Relaxed structures: C2/c BiO2(100) on I-4 Cu2ZnSnS4(001)

2 cells of BiO2(100) on 2 of Cu2ZnSnS4(001), with [011] along [110]; the film is strained by +4.5% and −3.0% in the plane and −0.3% along its normal. The learned potential PET-MAD placed the film on the substrate, for up to three pairs of terminations. DFT then relaxed up to 6 Å on each side of the interface, with the rest of the substrate held and the rest of the film rigid, and the same atoms of each slab alone.

The interface (32 Bi, 20 Cu, 64 O, 40 S, 10 Sn and 10 Zn atoms), relaxed in r2SCAN+rVV10:
176
Lattice="5.3958 5.3958 0 -5.3958 5.3958 0 0 0 64" pbc="T T F"
Sn -2.011 4.812 7.13
Cu -0.123 2.827 8.049
S 1.45 4.235 8.248
S 3.944 6.588 8.248
S -4.053 4.078 8.349
S -1.204 6.821 8.331
Zn 2.673 2.724 9.42
Cu 0.039 0.102 9.52
Zn 2.616 7.963 9.504
Cu -0.026 5.345 9.582
S -1.45 4.073 10.935
S 4.023 4.155 10.865
S -3.949 6.685 10.92
S 1.371 6.588 10.954
Sn -0.009 8.102 12.245
Sn 0.007 2.693 12.262
Cu -2.689 5.389 12.304
Cu 2.738 5.356 12.297
S -3.968 4.091 13.695
S 1.427 4.091 13.695
S -1.427 6.701 13.695
S 3.968 6.701 13.695
Zn 0 0 14.995
Cu -2.698 2.698 14.995
Cu 2.698 2.698 14.995
Zn 0 5.396 14.995
S 1.305 1.427 16.295
S -1.305 3.968 16.295
S 1.305 6.823 16.295
S -1.305 9.364 16.295
Cu 0 2.698 17.688
Sn -2.698 5.396 17.688
Sn 2.698 5.396 17.688
Cu 0 8.094 17.688
S -1.27 1.393 19.08
S 1.27 4.003 19.08
S -1.27 6.789 19.08
S 1.27 9.399 19.08
Cu 0 0 20.38
Zn -2.698 2.698 20.38
Zn 2.698 2.698 20.38
Cu 0 5.396 20.38
S -1.393 4.125 21.68
S 4.003 4.125 21.68
S -4.003 6.666 21.68
S 1.393 6.666 21.68
Sn 0 2.698 23.072
Cu -2.698 5.396 23.072
Cu 2.698 5.396 23.072
Sn 0 8.094 23.072
S -3.968 4.091 24.464
S 1.427 4.091 24.464
S -1.427 6.701 24.464
S 3.968 6.701 24.464
Zn 0 0 25.764
Cu -2.698 2.698 25.764
Cu 2.698 2.698 25.764
Zn 0 5.396 25.764
S 1.305 1.427 27.064
S -1.305 3.968 27.064
S 1.305 6.823 27.064
S -1.305 9.364 27.064
Cu 0 2.704 28.425
Cu 0.003 8.101 28.433
Sn -2.688 5.393 28.474
Sn 2.698 5.385 28.494
S -1.254 1.438 29.833
S 1.234 3.974 29.843
S -1.26 6.825 29.822
S 1.225 9.413 29.831
Zn -2.655 2.78 31.132
Cu 0.078 5.449 31.148
Cu 0.107 0.143 31.187
Zn -2.845 7.898 31.199
S 3.972 4.078 32.144
S -1.435 4.291 32.309
S 1.377 6.813 32.512
S -4.007 6.609 32.669
Sn 2.678 5.241 33.823
Cu -2.677 5.292 33.909
Bi -0.321 2.978 34.471
Bi -0.159 8.328 34.562
O 1.552 4.065 34.943
O 4.262 5.145 35.027
O -3.859 4.12 35.128
O -1.168 4.979 35.118
O 0.913 1.648 36.121
O 0.966 7.021 36.082
O -1.69 2.301 36.192
O -1.631 7.72 36.216
Bi -0.684 5.886 37.004
Bi 4.716 5.946 37.026
Bi 2.042 8.689 37.033
Bi 2.049 3.224 37.056
O 0.33 4.174 37.809
O 2.993 5.023 37.773
O 0.29 9.581 37.789
O -2.416 5.002 37.876
O -0.088 1.44 38.823
O -0.087 6.831 38.802
O -2.787 7.717 38.846
O 2.598 7.722 38.805
Bi -0.952 3.118 39.935
Bi -3.669 6.027 39.943
Bi 1.727 6.027 39.943
Bi -0.952 8.513 39.935
O 0.861 2.323 41.047
O -1.83 6.817 41.043
O 3.566 6.816 41.043
O 0.861 7.718 41.047
O -2.4 4.229 41.994
O 2.996 4.229 41.994
O 0.307 4.92 42
O 0.307 10.316 42
Bi 1.345 3.225 42.859
Bi -1.351 5.923 42.859
Bi 4.044 5.923 42.859
Bi 1.345 8.62 42.859
O -0.306 2.224 43.726
O -3.007 6.925 43.719
O 2.389 6.925 43.719
O -0.306 7.62 43.726
O -3.564 4.135 44.667
O 1.832 4.135 44.667
O -0.871 5.01 44.664
O 4.525 5.01 44.664
Bi -1.765 3.329 45.784
Bi -4.444 5.816 45.776
Bi 0.951 5.816 45.776
Bi -1.765 8.725 45.784
O 0.074 4.119 46.883
O -2.631 5.021 46.887
O 2.765 5.021 46.887
O 0.074 9.514 46.883
O -0.496 1.531 47.834
O 2.21 2.222 47.84
O -0.496 6.927 47.834
O 2.21 7.618 47.84
Bi 0.552 3.225 48.699
Bi -2.147 5.923 48.7
Bi 3.249 5.923 48.7
Bi 0.552 8.621 48.699
O -1.103 4.228 49.56
O -3.798 4.922 49.566
O 1.598 4.922 49.566
O -1.103 9.623 49.56
O 1.033 2.312 50.505
O -1.66 6.833 50.508
O 3.736 6.833 50.508
O 1.032 7.707 50.505
Bi 0.138 0.631 51.624
Bi -2.541 3.118 51.617
Bi 2.855 3.118 51.617
Bi 0.138 6.027 51.624
O -0.689 2.347 52.729
O -3.38 6.793 52.742
O 2.016 6.793 52.742
O -0.689 7.743 52.729
O -1.224 4.913 53.607
O 4.172 4.913 53.607
O -3.88 4.159 53.653
O 1.515 4.159 53.653
Bi -0.178 3.27 54.523
Bi -2.888 5.856 54.514
Bi 2.508 5.856 54.514
Bi -0.178 8.666 54.523
O 0.782 1.441 55.255
O 0.782 6.837 55.255
O -1.708 2.081 55.406
O -1.708 7.476 55.406
O 0.235 4.181 56.31
O 0.235 9.577 56.31
O -2.402 5.133 56.361
O 2.994 5.133 56.361
Bi -0.561 0.67 56.855
Bi -0.561 6.065 56.855

The strained slab of C2/c BiO2(100) alone (32 Bi and 64 O atoms), relaxed in r2SCAN+rVV10:
96
Lattice="5.3958 5.3958 0 -5.3958 5.3958 0 0 0 35.84" pbc="T T F"
Bi -0.227 3.084 6.868
Bi -0.226 8.48 6.869
O -3.784 4.016 7.349
O 1.611 4.016 7.35
O -1.031 4.952 7.413
O 4.366 4.952 7.413
O 0.91 1.683 8.31
O 0.911 7.078 8.31
O -1.582 2.294 8.442
O -1.583 7.69 8.442
Bi -3.288 3.3 9.191
Bi 2.108 3.3 9.191
Bi -0.613 5.876 9.186
Bi 4.783 5.876 9.186
O 0.437 4.235 10.088
O -2.293 4.981 10.065
O 3.103 4.981 10.065
O 0.438 9.631 10.088
O -0.108 1.406 10.98
O -0.108 6.802 10.98
O -2.809 7.742 10.962
O 2.586 7.742 10.962
Bi -0.941 3.12 12.077
Bi -3.658 6.03 12.085
Bi 1.738 6.03 12.085
Bi -0.942 8.516 12.077
O 0.872 2.325 13.188
O -1.819 6.819 13.185
O 3.577 6.819 13.185
O 0.872 7.721 13.188
O -2.389 4.231 14.135
O 3.006 4.231 14.135
O 0.318 4.922 14.141
O 0.318 10.318 14.141
Bi 1.356 3.227 15.001
Bi -1.341 5.925 15
Bi 4.055 5.925 15
Bi 1.356 8.623 15.001
O -0.295 2.227 15.867
O -2.996 6.928 15.861
O 2.4 6.928 15.861
O -0.295 7.622 15.867
O -3.553 4.137 16.809
O 1.843 4.137 16.809
O -0.86 5.012 16.806
O 4.535 5.012 16.806
Bi -1.754 3.332 17.925
Bi -4.434 5.818 17.918
Bi 0.962 5.818 17.918
Bi -1.754 8.727 17.925
O 0.085 4.121 19.025
O -2.62 5.023 19.029
O 2.775 5.023 19.029
O 0.085 9.517 19.025
O -0.486 1.533 19.976
O 2.221 2.224 19.982
O -0.486 6.929 19.976
O 2.221 7.62 19.982
Bi 0.563 3.227 20.841
Bi -2.136 5.925 20.841
Bi 3.26 5.925 20.841
Bi 0.563 8.623 20.841
O -1.093 4.23 21.702
O -3.787 4.925 21.708
O 1.609 4.925 21.708
O -1.093 9.626 21.702
O 1.043 2.314 22.647
O -1.649 6.835 22.649
O 3.746 6.835 22.649
O 1.043 7.71 22.647
Bi 0.149 0.634 23.766
Bi -2.53 3.12 23.758
Bi 2.865 3.12 23.758
Bi 0.149 6.03 23.766
O -0.679 2.349 24.871
O -3.369 6.795 24.883
O 2.027 6.795 24.883
O -0.679 7.745 24.871
O -1.213 4.915 25.749
O 4.183 4.915 25.749
O -3.87 4.161 25.795
O 1.526 4.161 25.795
Bi -0.167 3.272 26.664
Bi -2.877 5.858 26.655
Bi 2.519 5.858 26.655
Bi -0.167 8.668 26.664
O 0.792 1.443 27.397
O 0.792 6.839 27.397
O -1.698 2.083 27.547
O -1.698 7.479 27.547
O 0.246 4.184 28.452
O -2.391 5.135 28.503
O 3.004 5.135 28.503
O 0.246 9.579 28.452
Bi -0.55 0.672 28.996
Bi -0.55 6.068 28.996

The interface (32 Bi, 20 Cu, 64 O, 40 S, 10 Sn and 10 Zn atoms), relaxed in r2SCAN+rVV10:
176
Lattice="5.3958 5.3958 0 -5.3958 5.3958 0 0 0 64" pbc="T T F"
Cu 2.668 2.717 7.108
Zn 0.033 10.752 7.281
S -1.291 3.991 7.668
S 1.276 6.786 7.664
S 1.306 1.464 8.064
S -1.312 9.31 8.059
Sn 2.458 5.595 9.246
Cu -0.228 2.874 9.281
Sn -2.445 5.202 9.256
Cu 0.237 7.917 9.278
S 1.247 4.002 10.649
S 1.303 9.428 10.648
S -1.304 1.371 10.652
S -1.238 6.794 10.655
Zn 2.698 2.699 11.929
Cu 5.391 5.397 11.941
Zn -2.701 2.701 11.958
Cu 0.001 5.392 11.973
S -1.393 4.125 13.249
S 4.003 4.125 13.249
S -4.003 6.666 13.249
S 1.393 6.666 13.249
Sn 0 2.698 14.641
Cu -2.698 5.396 14.641
Cu 2.698 5.396 14.641
Sn 0 8.094 14.641
S -3.968 4.091 16.033
S 1.427 4.091 16.033
S -1.427 6.701 16.033
S 3.968 6.701 16.033
Zn 0 0 17.333
Cu -2.698 2.698 17.333
Cu 2.698 2.698 17.333
Zn 0 5.396 17.333
S 1.305 1.427 18.633
S -1.305 3.968 18.633
S 1.305 6.823 18.633
S -1.305 9.364 18.633
Cu 0 2.698 20.026
Sn -2.698 5.396 20.026
Sn 2.698 5.396 20.026
Cu 0 8.094 20.026
S -1.27 1.393 21.418
S 1.27 4.003 21.418
S -1.27 6.789 21.418
S 1.27 9.399 21.418
Cu 0 0 22.718
Zn -2.698 2.698 22.718
Zn 2.698 2.698 22.718
Cu 0 5.396 22.718
S -1.393 4.125 24.018
S 4.003 4.125 24.018
S -4.003 6.666 24.018
S 1.393 6.666 24.018
Sn 0 2.698 25.41
Cu -2.698 5.396 25.41
Cu 2.698 5.396 25.41
Sn 0 8.094 25.41
S -3.968 4.091 26.802
S 1.427 4.091 26.802
S -1.427 6.701 26.802
S 3.968 6.701 26.802
Zn 0.016 0.017 28.122
Cu -2.694 2.701 28.093
Cu 2.679 2.681 28.117
Zn -0.012 5.394 28.112
S -1.309 3.952 29.401
S 1.294 6.84 29.369
S -1.29 9.354 29.379
S 1.308 1.429 29.456
Sn 2.676 5.38 30.746
Cu 0.035 2.784 30.844
Sn -2.665 5.383 30.835
Cu 0.024 8.105 30.795
S -1.303 1.405 32.116
S 1.391 3.998 32.225
S -1.309 6.862 32.171
S 1.2 9.442 32.254
Cu 0.341 5.638 33.219
Zn 2.418 7.861 33.317
Bi 3.522 5.065 34.64
Bi -2.253 5.437 34.679
O -0.189 6.155 35
O 2.593 7.13 35.061
O -0.173 0.792 35.239
O -2.857 7.327 35.255
O -0.925 3.868 36.102
O -3.445 4.515 36.335
O 2.058 4.55 36.29
O -0.84 9.193 36.251
Bi -2.431 2.707 36.986
Bi 0.277 5.491 36.972
Bi -5.147 5.491 37.099
Bi -2.479 8.123 37.093
O 1.259 7.232 37.793
O 1.251 1.795 37.948
O -1.412 6.445 37.852
O 3.951 6.437 37.91
O -1.949 3.627 38.82
O 0.765 4.562 38.789
O 3.452 3.626 38.873
O 0.727 9.984 38.879
Bi -0.103 2.857 39.947
Bi -2.782 5.344 39.94
Bi 2.614 5.343 39.94
Bi -0.102 8.253 39.947
O 1.737 3.647 41.047
O 1.736 9.042 41.047
O -0.969 4.549 41.051
O 4.427 4.549 41.051
O -1.523 1.75 42.004
O -4.23 6.455 41.998
O 1.166 6.455 41.998
O -1.523 7.146 42.004
Bi 2.214 2.753 42.863
Bi -0.484 5.451 42.863
Bi 4.912 5.451 42.863
Bi 2.215 8.149 42.863
O 0.559 3.756 43.724
O -2.135 4.45 43.73
O 3.26 4.45 43.73
O 0.559 9.151 43.724
O 0.002 0.965 44.671
O 0.002 6.361 44.671
O -2.701 7.236 44.669
O 2.695 7.236 44.669
Bi -0.878 2.646 45.78
Bi -3.595 5.555 45.788
Bi 1.801 5.555 45.788
Bi -0.878 8.041 45.78
O 0.935 1.851 46.892
O -1.756 6.345 46.888
O 3.64 6.345 46.888
O 0.935 7.247 46.892
O -2.326 3.757 47.839
O 3.069 3.757 47.839
O 0.381 4.448 47.844
O 0.381 9.844 47.844
Bi 1.419 2.753 48.704
Bi -1.278 5.451 48.703
Bi 4.118 5.451 48.703
Bi 1.419 8.148 48.704
O -0.232 1.752 49.57
O -2.933 6.454 49.564
O 2.463 6.454 49.564
O -0.232 7.148 49.57
O -3.49 3.663 50.512
O 1.906 3.663 50.512
O -0.797 4.538 50.509
O -0.797 9.934 50.509
Bi -1.691 2.858 51.629
Bi -4.371 5.343 51.621
Bi 1.025 5.343 51.621
Bi -1.691 8.253 51.629
O 0.186 3.623 52.746
O -2.519 4.573 52.734
O 2.877 4.573 52.734
O 0.186 9.019 52.746
O -3.054 7.139 53.611
O 2.342 7.139 53.611
O -0.314 0.989 53.657
O -0.314 6.385 53.657
Bi 0.678 2.686 54.518
Bi -2.007 5.496 54.527
Bi 3.388 5.496 54.527
Bi 0.678 8.082 54.518
O -1.048 3.667 55.259
O -1.048 9.062 55.259
O -3.538 4.307 55.41
O 1.858 4.307 55.41
O -1.594 6.407 56.314
O 3.801 6.407 56.314
O 1.164 1.963 56.365
O 1.164 7.359 56.365
Bi -2.391 2.896 56.859
Bi -2.391 8.291 56.859
